Relaxed crystal structures

Sc2Rh6P (Fm-3m), relaxed in r2SCAN:
{"group": "Fm-3m", "cell": {"a": 8.179}, "sites": [["Sc", "8c", 0.25, 0.25, 0.25], ["Rh", "24e", 0.267, 0, 0], ["P", "4a", 0, 0, 0]]}

Sc2Rh6P (Fm-3m), relaxed in PBEsol:
{"group": "Fm-3m", "cell": {"a": 8.135}, "sites": [["Sc", "8c", 0.25, 0.25, 0.25], ["Rh", "24e", 0.2675, 0, 0], ["P", "4a", 0, 0, 0]]}
